Relaxed structures from a DFT study of these cases:
- an O vacancy with added SH near the interface of amorphous Al2O3 on amorphous InGaZnO4
- an O vacancy near the interface of amorphous Al2O3 on amorphous InGaZnO4

They can include metastable forms and reference structures, such as a clean host or a free molecule. Learned potentials proposed many of the starting structures, and made any amorphous part.

A periodic cell (Al52Ga20HIn20O157SZn20, charge +2, net moment 1 μB), relaxed in r2SCAN:
271
Lattice="11 0 0 0 11 0 0 0 25.6374" pbc="T T T"
O 7.552 9.478 0.233
Ga 8.289 3.738 0.318
O 0.255 9.918 0.251
In 2.562 3.941 0.516
Zn 6.962 0.256 0.724
Zn 3.553 0.535 0.7
O 5.67 7.191 0.667
In 9.389 9.084 1.041
Ga 5.684 5.303 1.066
O 8.948 5.322 1.086
In 3.55 7.495 1.123
O 5.847 3.24 1.183
In 10.924 6.14 1.153
O 1.371 7.72 1.164
O 3.831 5.367 1.368
O 9.086 2.658 1.623
O 3.093 2.183 1.691
Zn 10.988 2.902 1.665
O 3.285 9.885 1.719
O 0.405 0.972 1.758
Zn 1.417 9.641 1.849
O 0.914 4.501 2.183
O 5.798 0.294 2.398
O 8.728 10.628 2.423
O 9.605 7.538 2.529
Ga 5.737 2.13 2.57
O 6.373 5.583 2.862
Zn 8.413 5.815 2.925
Ga 10.3 0.324 3.053
O 4.252 7.719 3.122
Ga 2.817 2.028 3.477
Zn 8.82 2.907 3.504
O 0.318 9.733 3.483
In 4.197 9.901 3.59
O 7.109 2.152 3.83
O 1.023 6.727 3.771
O 4.563 2.712 3.908
Zn 4.932 4.726 3.92
Ga 1.296 4.883 3.983
Ga 10.675 7.969 3.971
In 7.318 10.931 4.103
O 9.349 4.58 4.246
O 1.555 3.014 4.309
Zn 2.853 7.117 4.323
In 6.007 7.35 4.282
O 2.882 0.456 4.461
O 10.042 1.469 4.469
O 5.956 9.418 4.543
O 3.166 5.18 4.588
O 7.897 6.929 4.998
Zn 1.451 10.108 5.035
O 2.898 8.859 5.158
Ga 5.791 2.488 5.45
O 8.709 10.037 5.422
O 6.157 4.318 5.506
Zn 0.126 2.908 5.629
O 10.637 8.147 5.778
O 6.612 0.934 5.934
O 0.831 4.884 5.949
In 8.27 5.029 5.938
O 4.975 6.863 6.092
In 9.709 0.514 6.425
In 2.785 4.09 6.419
Zn 2.863 0.928 6.59
O 4.22 2.406 6.579
In 8.63 8.248 6.575
Zn 0.273 6.542 6.721
O 0.717 10.729 6.713
O 9.77 2.583 7.03
In 3.838 8.324 6.961
O 1.581 2.433 7.087
Zn 5.638 5.406 7.268
O 4.093 10.478 7.317
O 9.383 6.324 7.366
O 1.723 7.682 7.627
In 6.338 10.832 7.629
O 7.434 4.406 7.767
O 6.999 8.831 7.773
Ga 0.778 9.288 7.866
O 8.417 0.406 8.115
O 4.005 4.538 8.078
In 8.097 2.546 8.488
Ga 4.443 2.693 8.498
O 6.092 1.85 8.62
O 10.091 9.059 8.629
In 0.266 2.952 8.671
Zn 8.543 5.511 8.979
O 5.897 6.177 9.113
O 4.123 8.371 9.075
Ga 3.825 10.315 9.201
O 1.925 9.78 9.321
O 3.358 1.276 9.364
O 9.491 3.815 9.589
Zn 2.269 7.624 9.615
In 6.262 8.168 9.622
O 10.851 1.175 9.686
O 5.664 10.377 9.791
O 1.708 3.769 9.927
In 9.294 10.879 9.947
Ga 4.68 5.256 10.131
Ga 9.995 7.896 10.112
Zn 1.502 0.415 10.157
O 8.328 7.072 10.174
O 4.595 3.412 10.344
O 0.501 6.912 10.347
Zn 6.105 1.251 10.519
O 8.056 1.506 10.582
O 3.186 6.292 10.801
Ga 2.949 2.693 10.9
O 9.805 9.367 11.296
In 1.177 5.221 11.415
In 9.277 2.862 11.595
O 2.093 1.275 11.731
O 5.604 5.916 11.756
Zn 7.617 6.283 11.884
O 3.337 9.216 11.888
Ga 4.248 7.427 11.976
O 5.871 8.453 11.963
O 5.202 1.12 12.186
O 10.932 3.798 12.281
O 8.258 4.558 12.356
Zn 4.984 10.248 12.351
O 2.744 3.859 12.46
O 10.063 1.177 12.837
Ga 0.883 1.212 13.094
H 2.26 3.305 13.126
Ga 9.795 8.903 13.085
O 8.297 7.741 13.169
Ga 2.212 9.149 13.331
S 5.557 4.229 13.413
O 0.56 8.2 13.382
Ga 5.886 2.005 13.603
O 3.416 7.128 13.572
Zn 3.514 5.175 13.7
O 1.026 5.533 13.669
Ga 6.697 8.425 13.766
O 7.691 2.311 13.913
Al 7.968 4.134 14.031
O 1.448 10.725 13.987
Al 0.151 4.038 14.066
O 6.255 10.183 14.055
O 1.195 2.603 14.241
Al 0.703 6.935 14.643
O 9.5 9.921 14.562
In 9.235 1.061 14.807
O 9.553 3.886 14.827
O 7.529 5.575 15.034
O 3.093 9.19 15.035
O 5.762 7.59 15.224
O 5.285 1.471 15.312
Al 3.657 7.521 15.442
O 10.206 7.194 15.516
O 4.086 5.74 15.613
Al 1.974 10.412 15.727
Al 6.158 10.939 15.652
O 3.079 3.457 15.844
Al 5.853 5.707 15.791
O 1.958 6.819 15.828
Al 9.858 8.948 16.01
Al 1.427 2.527 16.073
O 0.693 4.277 16.105
Al 8.666 6.481 16.087
O 7.799 0.3 16.221
Al 2.424 5.085 16.247
O 2.282 1.016 16.297
O 10.574 1.895 16.332
Al 4.592 2.755 16.41
O 8.229 8.24 16.375
O 0.467 9.635 16.402
O 5.829 4.049 16.627
Al 9.869 3.573 16.676
O 5.519 9.75 16.778
Al 6.541 8.23 16.941
O 8.129 2.782 17.221
O 8.958 5.126 17.203
O 6.675 6.381 17.346
O 3.958 7.7 17.354
Al 7.31 4.292 17.591
O 2.727 10.151 17.644
Al 7.909 1.136 17.787
O 4.316 1.945 17.929
Al 4.212 9.339 17.898
O 2.516 5.222 17.983
O 1.541 2.582 18.072
Al 0.967 9.569 18.128
Al 2.641 1.062 18.159
Al 2.752 6.901 18.421
O 10.331 3.489 18.514
O 1.38 7.949 18.625
O 10.202 9.088 18.627
O 6.492 0.526 18.654
O 9.354 0.799 18.744
Al 10.911 1.788 18.73
Al 1.145 4.299 18.727
O 6.743 8.502 18.715
O 0.903 0.21 18.852
O 0.101 5.739 18.918
Al 7.196 6.777 19.149
Al 9.443 5.037 19.239
O 7.457 4.718 19.308
O 8.93 6.824 19.344
Al 10.687 7.43 19.325
Al 5.131 1.509 19.488
O 4.556 9.349 19.666
Al 9.48 10.301 19.691
Al 6.388 9.96 19.826
O 3.362 0.875 19.88
O 3.469 6.748 20.02
O 1.869 4.241 20.409
O 5.953 6.381 20.355
O 0.463 1.915 20.488
O 5.992 2.797 20.469
O 7.994 10.19 20.54
Al 0.983 0.193 20.76
Al 6.153 4.615 20.799
Al 4.856 7.755 20.8
O 5.577 0.35 20.9
O 2.073 9.762 20.873
O 9.769 4.695 20.963
O 0.104 7.466 21.048
Al 3.767 10.473 20.983
Al 2.953 5.472 21.119
O 10.445 10.386 21.118
Al 1.3 2.991 21.539
O 6.219 8.773 21.475
O 4.385 4.564 21.663
Al 6.599 1.658 21.841
Al 1.667 8.174 21.807
Al 0.059 5.773 21.853
O 3.618 8.272 22.047
O 1.83 6.285 22.208
Al 7.597 9.62 22.169
O 8.264 2.34 22.269
O 7.186 4.853 22.308
Al 8.868 4.19 22.414
O 2.698 2.453 22.537
O 1.007 0.478 22.568
O 0.429 3.978 22.672
O 3.878 10.946 22.788
Al 4.147 3.367 22.948
Al 10.609 10.246 22.907
O 6.995 0.107 23.039
O 9.066 9.078 23.018
O 9.772 5.926 23.115
O 5.61 2.391 23.154
Al 2.478 0.852 23.346
O 0.776 8.868 23.302
O 5.02 6.449 23.605
Al 6.572 5.76 23.712
Al 4.138 7.92 23.674
Al 9.268 7.455 23.778
Al 5.357 10.84 23.779
Al 8.695 1.714 23.889
O 10 0.538 24.213
O 9.311 3.531 24.23
O 7.57 7.165 24.212
O 5.354 9.132 24.271
Al 0.091 3.94 24.363
O 4.055 3.475 24.716
O 2.832 8.067 24.82
O 2.147 0.525 25.003
Al 5.714 2.648 25.041
Al 1.04 8.398 25.034
O 6.68 4.606 25.097
O 7.5 1.954 25.207
O 0.997 5.162 25.224
O 10.264 7.661 25.24
Al 6.542 8.219 25.216
O 5.201 0.813 25.272
O 0.604 2.588 25.374
Al 0.439 0.753 25.522

A periodic cell (Al52Ga20HIn20O157SZn20, charge +2, net moment 1 μB), relaxed in r2SCAN:
271
Lattice="11 0 0 0 11 0 0 0 25.6374" pbc="T T T"
O 7.558 9.483 0.227
O 0.263 9.92 0.246
Ga 8.293 3.745 0.314
In 2.569 3.945 0.515
O 5.666 7.19 0.645
Zn 6.97 0.262 0.721
Zn 3.558 0.533 0.7
In 9.395 9.086 1.04
Ga 5.689 5.306 1.064
O 8.951 5.33 1.077
In 3.555 7.5 1.124
O 5.85 3.246 1.172
In 10.93 6.142 1.155
O 1.377 7.722 1.16
O 3.836 5.371 1.367
O 9.098 2.663 1.61
O 3.101 2.183 1.687
Zn 10.999 2.908 1.664
O 3.291 9.878 1.713
O 0.416 0.976 1.754
Zn 1.42 9.638 1.85
O 0.929 4.505 2.179
O 5.799 0.297 2.39
O 8.734 10.635 2.414
O 9.609 7.543 2.526
Ga 5.734 2.136 2.559
O 6.379 5.589 2.854
Zn 8.417 5.821 2.921
Ga 10.307 0.331 3.047
O 4.261 7.719 3.127
Ga 2.821 2.032 3.475
Zn 8.827 2.913 3.494
O 0.318 9.735 3.482
In 4.211 9.906 3.584
O 7.112 2.166 3.807
O 1.017 6.73 3.773
O 4.564 2.728 3.897
Zn 4.933 4.743 3.916
Ga 1.301 4.885 3.984
Ga 10.667 7.974 3.979
In 7.325 10.936 4.088
O 9.359 4.585 4.236
O 1.56 3.016 4.309
Zn 2.843 7.132 4.316
In 6.014 7.353 4.298
O 2.896 0.459 4.46
O 10.044 1.472 4.463
O 3.172 5.198 4.603
O 5.961 9.424 4.556
O 7.911 6.936 5
Zn 1.465 10.112 5.02
O 2.916 8.866 5.166
Ga 5.789 2.503 5.43
O 8.69 10.035 5.44
O 6.157 4.326 5.505
Zn 0.126 2.918 5.631
O 10.645 8.163 5.79
O 6.602 0.945 5.895
O 0.835 4.88 5.944
In 8.268 5.024 5.927
O 5.027 6.861 6.14
In 9.727 0.51 6.415
In 2.792 4.104 6.433
Zn 2.846 0.916 6.594
O 4.209 2.409 6.571
In 8.627 8.247 6.595
Zn 0.261 6.532 6.706
O 0.752 10.738 6.712
O 9.773 2.579 7.035
In 3.857 8.321 6.963
O 1.587 2.447 7.1
Zn 5.673 5.407 7.307
O 9.377 6.314 7.356
O 4.129 10.469 7.363
O 1.737 7.65 7.603
In 6.34 10.82 7.564
O 7.425 4.399 7.776
O 6.982 8.845 7.827
Ga 0.785 9.262 7.829
O 8.406 0.403 8.095
O 4.037 4.521 8.124
In 8.085 2.534 8.479
Ga 4.414 2.623 8.483
O 6.066 1.768 8.597
O 10.105 9.035 8.612
In 0.265 2.94 8.678
Zn 8.561 5.501 8.973
O 4.109 8.331 9.096
O 5.937 6.136 9.238
Ga 3.799 10.291 9.241
O 1.909 9.75 9.314
O 3.3 1.244 9.353
O 9.495 3.815 9.592
Zn 2.275 7.551 9.557
In 6.253 8.15 9.663
O 10.787 1.203 9.758
O 1.732 3.747 9.941
In 9.24 10.852 9.935
Zn 1.425 0.368 10.146
Ga 4.656 5.142 10.068
Ga 10.059 7.896 10.111
O 5.542 10.326 10.067
O 8.396 7.062 10.178
O 4.588 3.307 10.339
O 0.564 6.885 10.366
Zn 6.072 1.287 10.518
O 8.019 1.52 10.578
O 3.277 6.233 10.835
Ga 2.935 2.617 10.91
O 9.871 9.37 11.297
In 1.171 5.164 11.425
In 9.307 2.833 11.564
O 2.052 1.215 11.731
O 5.851 5.298 11.8
Zn 7.81 6.272 11.874
Ga 4.047 7.539 11.943
O 3.293 9.281 11.915
O 5.812 8.136 11.969
O 5.141 1.184 12.184
Zn 5.043 10.26 12.203
O 0.001 3.675 12.287
O 8.416 4.57 12.415
O 2.778 3.806 12.494
O 10.021 1.169 12.875
Ga 0.845 1.234 13.093
Ga 9.793 8.937 13.087
H 2.289 3.258 13.162
S 5.646 4.448 13.192
O 8.296 7.77 13.156
O 0.563 8.224 13.398
Ga 2.159 9.24 13.356
Ga 5.882 2.096 13.527
O 0.963 5.532 13.635
O 3.418 7.081 13.572
Zn 3.534 5.139 13.719
Ga 6.652 8.367 13.73
O 7.654 2.368 13.943
O 6.213 10.142 13.955
O 1.411 10.773 14.043
Al 0.166 4.01 14.068
Al 8.034 4.148 14.059
O 1.209 2.586 14.271
Al 0.702 6.933 14.628
O 9.506 9.932 14.581
In 9.226 1.078 14.834
O 9.587 3.838 14.86
O 7.557 5.585 15.04
O 3.075 9.187 15.028
O 5.272 1.514 15.229
O 5.77 7.591 15.231
Al 3.649 7.515 15.43
O 10.217 7.189 15.524
O 4.111 5.732 15.608
Al 6.121 10.944 15.551
O 3.105 3.465 15.82
Al 5.876 5.744 15.807
O 1.965 6.795 15.803
Al 1.984 10.419 15.763
Al 9.88 8.946 16.01
Al 1.448 2.523 16.09
O 0.717 4.272 16.117
Al 8.678 6.49 16.117
O 7.746 0.313 16.175
O 2.325 1.025 16.313
Al 2.437 5.081 16.255
O 10.598 1.878 16.379
Al 4.607 2.75 16.396
O 8.251 8.25 16.39
O 0.479 9.632 16.421
O 5.864 4.045 16.558
Al 9.893 3.563 16.697
O 5.516 9.769 16.729
Al 6.56 8.262 16.928
O 8.14 2.759 17.221
O 8.965 5.11 17.203
O 6.692 6.396 17.341
O 3.962 7.702 17.341
Al 7.324 4.268 17.58
O 2.738 10.145 17.643
Al 7.894 1.109 17.768
O 4.346 1.956 17.922
Al 4.233 9.343 17.885
O 2.533 5.224 17.987
O 1.564 2.589 18.074
Al 0.979 9.562 18.146
Al 2.659 1.067 18.168
Al 2.772 6.902 18.428
O 10.34 3.483 18.521
O 1.392 7.938 18.625
O 10.217 9.082 18.64
O 6.491 0.507 18.654
O 9.351 0.774 18.716
Al 10.912 1.775 18.702
Al 1.154 4.299 18.731
O 6.74 8.514 18.7
O 0.916 0.213 18.845
O 0.102 5.735 18.906
Al 7.198 6.783 19.139
Al 9.445 5.033 19.239
O 7.455 4.711 19.292
O 8.932 6.822 19.331
Al 10.695 7.423 19.325
Al 5.146 1.504 19.49
O 4.56 9.347 19.658
Al 9.481 10.294 19.691
Al 6.388 9.959 19.833
O 3.381 0.874 19.871
O 3.48 6.746 20.027
O 5.961 6.381 20.344
O 1.869 4.246 20.412
O 0.464 1.917 20.472
O 6.006 2.792 20.465
O 7.997 10.185 20.54
Al 0.98 0.199 20.758
Al 6.159 4.613 20.793
Al 4.864 7.752 20.806
O 5.584 0.347 20.902
O 2.068 9.766 20.859
O 9.772 4.699 20.961
O 0.109 7.462 21.045
Al 3.768 10.464 20.983
Al 2.959 5.471 21.124
O 10.444 10.394 21.117
Al 1.297 2.989 21.535
O 6.226 8.77 21.469
O 4.392 4.556 21.65
Al 6.609 1.655 21.843
Al 1.669 8.179 21.806
Al 0.066 5.772 21.858
O 3.62 8.296 22.039
O 1.839 6.292 22.21
Al 7.602 9.62 22.172
O 8.271 2.34 22.267
O 7.19 4.856 22.3
Al 8.872 4.194 22.415
O 2.7 2.455 22.528
O 1.01 0.486 22.561
O 0.433 3.982 22.669
O 3.88 10.951 22.782
Al 4.151 3.365 22.94
Al 10.612 10.252 22.907
O 6.998 0.106 23.036
O 9.072 9.079 23.016
O 5.614 2.389 23.148
O 9.774 5.929 23.112
Al 2.481 0.857 23.343
O 0.782 8.875 23.297
O 5.023 6.46 23.559
Al 6.572 5.767 23.702
Al 4.14 7.928 23.667
Al 9.271 7.456 23.778
Al 5.359 10.847 23.775
Al 8.705 1.722 23.89
O 10.006 0.542 24.209
O 9.317 3.536 24.225
O 7.57 7.171 24.202
O 5.359 9.138 24.263
Al 0.098 3.942 24.363
O 4.058 3.481 24.706
O 2.836 8.066 24.814
O 2.154 0.526 24.998
Al 5.718 2.653 25.035
Al 1.045 8.401 25.031
O 6.682 4.612 25.085
O 7.505 1.958 25.201
O 1.001 5.166 25.221
O 10.27 7.663 25.235
Al 6.547 8.226 25.211
O 5.204 0.819 25.267
O 0.612 2.589 25.368
Al 0.447 0.755 25.522

A periodic cell (Al52Ga20HIn20O157SZn20, charge +1), relaxed in r2SCAN:
271
Lattice="11 0 0 0 11 0 0 0 25.6374" pbc="T T T"
O 7.582 9.488 0.231
Ga 8.294 3.752 0.328
O 0.281 9.927 0.267
In 2.571 3.946 0.509
Zn 6.978 0.266 0.702
Zn 3.57 0.531 0.695
O 5.696 7.195 0.665
Ga 5.695 5.306 1.062
O 8.968 5.328 1.101
In 3.561 7.5 1.1
In 9.414 9.088 1.066
O 5.867 3.231 1.184
In 10.945 6.148 1.183
O 1.383 7.724 1.161
O 3.845 5.37 1.349
O 3.098 2.2 1.646
O 9.076 2.652 1.617
O 3.337 9.818 1.611
Zn 10.975 2.9 1.662
O 0.417 0.981 1.769
Zn 1.464 9.643 1.869
O 0.916 4.477 2.192
O 5.826 0.281 2.354
O 8.775 10.616 2.451
Ga 5.766 2.108 2.569
O 9.641 7.544 2.551
O 6.38 5.551 2.85
Zn 8.439 5.814 2.95
Ga 10.352 0.3 3.087
O 4.251 7.689 3.092
Ga 2.812 2.006 3.431
Zn 8.825 2.856 3.509
O 0.377 9.728 3.512
In 4.242 9.862 3.51
O 7.12 2.099 3.846
O 1.042 6.708 3.761
O 4.563 2.664 3.89
Zn 4.914 4.683 3.885
Ga 1.282 4.856 3.991
Ga 10.729 7.978 3.995
In 7.353 10.911 4.12
O 2.893 0.356 4.179
O 9.362 4.533 4.231
In 6.021 7.316 4.224
Zn 2.884 7.082 4.336
O 1.583 2.971 4.35
O 10.055 1.438 4.498
O 6.009 9.375 4.451
O 3.15 5.129 4.559
O 7.9 6.863 4.968
Zn 1.581 10.196 5.043
O 2.921 8.834 5.146
O 8.733 10.011 5.448
Ga 5.724 2.407 5.469
O 6.117 4.243 5.46
Zn 0.104 2.871 5.651
O 10.627 8.105 5.803
O 0.797 4.846 5.924
In 8.277 4.963 5.921
O 6.577 0.871 5.955
O 4.913 6.818 5.966
In 2.75 3.988 6.364
In 9.744 0.458 6.48
O 4.167 2.313 6.601
In 8.613 8.196 6.565
Zn 0.244 6.489 6.735
O 0.796 10.709 6.742
In 3.84 8.258 6.943
Zn 2.75 0.894 7.123
O 9.768 2.51 7.065
Zn 5.561 5.299 7.084
O 1.509 2.446 7.166
O 9.343 6.27 7.368
O 4.092 10.366 7.355
O 1.719 7.618 7.621
O 7.458 4.242 7.674
O 6.962 8.752 7.739
In 6.316 10.764 7.662
Ga 0.791 9.229 7.865
O 3.94 4.496 8.022
O 8.402 0.336 8.147
In 8.075 2.459 8.507
Ga 4.436 2.682 8.528
O 10.093 9.033 8.603
O 6.056 1.791 8.686
In 0.204 2.967 8.748
O 5.941 6.023 8.817
Zn 8.393 5.448 8.941
O 4.133 8.229 9.073
O 3.313 1.18 9.203
O 1.933 9.719 9.334
Ga 3.851 10.156 9.253
O 10.902 1.105 9.641
O 9.41 3.778 9.63
Zn 2.226 7.539 9.604
In 6.267 7.958 9.58
O 5.672 10.271 9.8
O 1.657 3.827 9.963
Ga 4.652 5.333 9.984
In 9.318 10.872 9.985
Zn 1.592 0.429 10.133
O 8.293 7.043 10.134
Ga 9.947 7.872 10.078
O 4.522 3.471 10.323
O 0.443 6.89 10.33
Zn 6.108 1.121 10.565
O 8.049 1.466 10.616
O 3.136 6.26 10.807
Ga 2.903 2.865 10.996
O 5.671 6.404 11.265
O 9.769 9.327 11.287
In 1.104 5.259 11.467
O 2.14 1.352 11.705
In 9.197 2.874 11.662
O 3.282 9.276 11.836
Zn 7.585 6.338 11.923
Ga 4.262 7.536 11.925
O 5.189 1.158 12.232
O 5.795 8.643 12.242
O 10.981 3.647 12.264
O 8.428 4.704 12.417
Zn 4.938 10.328 12.511
O 2.717 3.963 12.569
O 10.07 1.141 12.826
Ga 0.885 1.3 13.045
Ga 9.764 8.933 13.092
O 8.275 7.784 13.219
H 2.262 3.399 13.252
S 5.683 4.209 13.291
Ga 2.178 9.213 13.291
O 0.545 8.269 13.394
O 3.463 7.129 13.53
Zn 3.762 5.214 13.65
O 0.763 5.603 13.603
Ga 5.909 2.05 13.65
O 7.754 2.332 13.854
Ga 6.706 8.539 13.863
Al 0.094 4.041 14.042
Al 7.953 4.193 14.035
O 1.476 10.81 13.956
O 6.351 10.313 14.185
O 1.184 2.639 14.268
Al 0.661 6.979 14.629
O 9.502 9.955 14.578
In 9.255 1.089 14.81
O 9.531 3.89 14.863
O 3.083 9.221 14.994
O 7.532 5.617 15.08
O 5.761 7.647 15.295
O 5.345 1.543 15.383
Al 3.668 7.549 15.393
O 4.113 5.769 15.6
O 10.213 7.256 15.571
O 1.97 6.825 15.747
Al 1.979 10.463 15.691
Al 6.213 0.027 15.764
Al 5.866 5.753 15.832
O 3.09 3.486 15.857
Al 9.857 9.006 16.037
Al 1.435 2.567 16.087
O 0.702 4.315 16.122
Al 8.672 6.536 16.116
Al 2.439 5.117 16.216
O 7.871 0.354 16.294
O 2.293 1.052 16.3
O 10.587 1.928 16.375
Al 4.612 2.821 16.434
O 8.226 8.293 16.402
O 0.481 9.692 16.392
Al 9.881 3.615 16.691
O 5.83 4.114 16.694
O 5.535 9.807 16.837
Al 6.541 8.272 16.97
O 8.983 5.18 17.233
O 8.143 2.847 17.26
O 3.944 7.739 17.34
O 6.698 6.421 17.39
Al 7.326 4.359 17.619
O 2.737 10.193 17.647
Al 7.947 1.209 17.837
O 4.324 1.991 17.945
Al 4.207 9.368 17.905
O 2.525 5.268 17.959
O 1.564 2.617 18.083
Al 0.984 9.616 18.112
Al 2.659 1.098 18.156
Al 2.758 6.936 18.416
O 10.358 3.536 18.528
O 1.39 7.993 18.614
O 10.211 9.133 18.614
O 6.515 0.582 18.67
Al 10.936 1.83 18.73
Al 1.162 4.341 18.712
O 6.758 8.537 18.744
O 9.377 0.859 18.796
O 0.916 0.244 18.859
O 0.126 5.785 18.932
Al 9.469 5.08 19.247
Al 7.22 6.819 19.178
O 7.484 4.764 19.339
Al 10.707 7.476 19.328
O 8.954 6.87 19.371
Al 5.142 1.551 19.494
O 4.564 9.381 19.672
Al 9.497 10.338 19.698
Al 6.4 10.001 19.831
O 3.373 0.908 19.885
O 3.484 6.779 20.011
O 1.889 4.274 20.4
O 5.969 6.416 20.376
O 0.482 1.945 20.495
O 6.012 2.831 20.475
O 8.009 10.222 20.545
Al 0.998 0.222 20.763
Al 6.174 4.648 20.807
Al 4.869 7.791 20.798
O 5.588 0.384 20.903
O 2.089 9.79 20.881
O 9.792 4.725 20.969
Al 3.779 10.508 20.982
Al 2.97 5.503 21.111
O 0.126 7.504 21.051
O 10.463 10.405 21.123
Al 1.321 3.027 21.534
O 6.226 8.81 21.484
O 4.4 4.591 21.657
Al 6.618 1.684 21.844
Al 1.685 8.203 21.816
Al 0.076 5.805 21.853
O 3.632 8.286 22.05
O 1.846 6.31 22.205
Al 7.614 9.644 22.171
O 8.286 2.358 22.268
O 7.207 4.875 22.316
Al 8.89 4.214 22.417
O 2.717 2.478 22.532
O 1.02 0.501 22.57
O 0.45 4.004 22.678
O 3.889 10.966 22.786
Al 4.166 3.394 22.943
Al 10.626 10.268 22.912
O 7.004 0.125 23.039
O 9.08 9.097 23.018
O 5.63 2.422 23.149
O 9.792 5.954 23.117
Al 2.491 0.878 23.346
O 0.788 8.891 23.31
O 5.036 6.455 23.607
Al 6.591 5.775 23.721
Al 4.152 7.923 23.673
Al 9.284 7.478 23.786
Al 5.367 10.844 23.772
Al 8.717 1.736 23.89
O 10.013 0.549 24.216
O 9.322 3.554 24.229
O 7.585 7.182 24.212
O 5.365 9.139 24.276
Al 0.103 3.955 24.368
O 4.073 3.495 24.709
O 2.831 8.047 24.797
O 2.158 0.544 24.999
Al 5.723 2.654 25.038
Al 1.049 8.408 25.043
O 6.697 4.619 25.104
O 7.513 1.964 25.195
O 1.005 5.171 25.238
O 10.274 7.675 25.248
Al 6.561 8.234 25.223
O 5.21 0.827 25.252
O 0.599 2.594 25.373
Al 0.455 0.758 25.534
